Relaxed point defects in Ag2In2Te3S (C2)

Each is one defect in a periodic cell, named by the atoms that it adds and removes. Nearby atoms may have rearranged, and its site needn't be the most stable one. Unless it was free, the lattice is the bulk crystal's, which may come from another functional.

One Te vacancy (Ag16In16S8Te23), relaxed in r2SCAN+rVV10:
63
Lattice="0 -12.7324 0 -10.9974 6.3662 -5.6203 5.5108 -19.0986 -11.2688" pbc="T T T"
Te -5.492 -14.392 -16.864
Te -5.471 -20.946 -16.81
In -4.357 -22.759 -14.884
In -4.812 -16.094 -14.716
S -0.074 -26.934 -14.073
S -6.627 -11.127 -14.095
S -6.809 -17.485 -14.031
In -2.015 -25.262 -13.788
In -1.943 -19.392 -13.393
Te -3.956 -14.33 -12.729
Te -4.086 -21.012 -12.65
Te 2.666 -17.686 -12.594
Te 2.784 -24.084 -12.54
Ag -6.167 -19.213 -12.274
Ag 0.561 -15.872 -12.283
Ag 0.652 -22.285 -12.24
Ag -6.176 -12.753 -12.208
Te -1.397 -17.636 -11.27
Te -1.396 -11.243 -11.291
Te -8.231 -14.42 -11.244
Te -8.202 -8.13 -11.231
Ag -3.408 -15.837 -10.401
Ag 3.562 -25.504 -10.222
Ag 3.48 -19.03 -10.245
Ag -3.425 -9.595 -10.221
Te -5.473 -4.943 -9.977
Te 1.412 -20.854 -9.924
Te 1.423 -14.527 -9.94
Te -5.488 -11.442 -9.788
In -0.802 -13.007 -9.163
In -0.757 -19.304 -9.092
In -7.629 -3.389 -9.095
In -7.606 -9.796 -9.038
S -2.785 -14.397 -8.407
S -2.773 -7.93 -8.397
S -9.594 1.538 -8.372
In 2.15 -22.502 -7.778
In 2.296 -16.174 -7.83
In -4.747 -6.505 -7.762
In -4.81 -13.101 -7.609
Te 0.003 -17.632 -6.978
Te -0.023 -11.355 -7.01
Te -6.846 -8.139 -6.885
Ag -9.03 -6.509 -6.85
Te -6.957 -2.038 -6.732
Ag -2.138 -9.607 -6.592
Ag -9.019 -0.152 -6.568
Ag -2.249 -16.012 -6.493
Te -4.131 -11.315 -5.559
Te -4.462 -4.817 -5.488
Ag 0.746 -12.779 -4.707
Ag 0.735 -6.334 -4.684
Ag -7.237 -4.301 -4.624
Ag -6.123 -9.598 -4.528
Te -1.367 -14.537 -4.263
Te -1.382 -8.111 -4.319
Te -8.237 1.353 -4.278
In -3.535 -6.562 -3.46
In -3.583 -0.323 -3.404
S -5.577 -1.743 -2.915
S 1.335 -11.131 -2.85
In -0.682 -9.761 -2.157
In -0.584 -3.414 -2.115
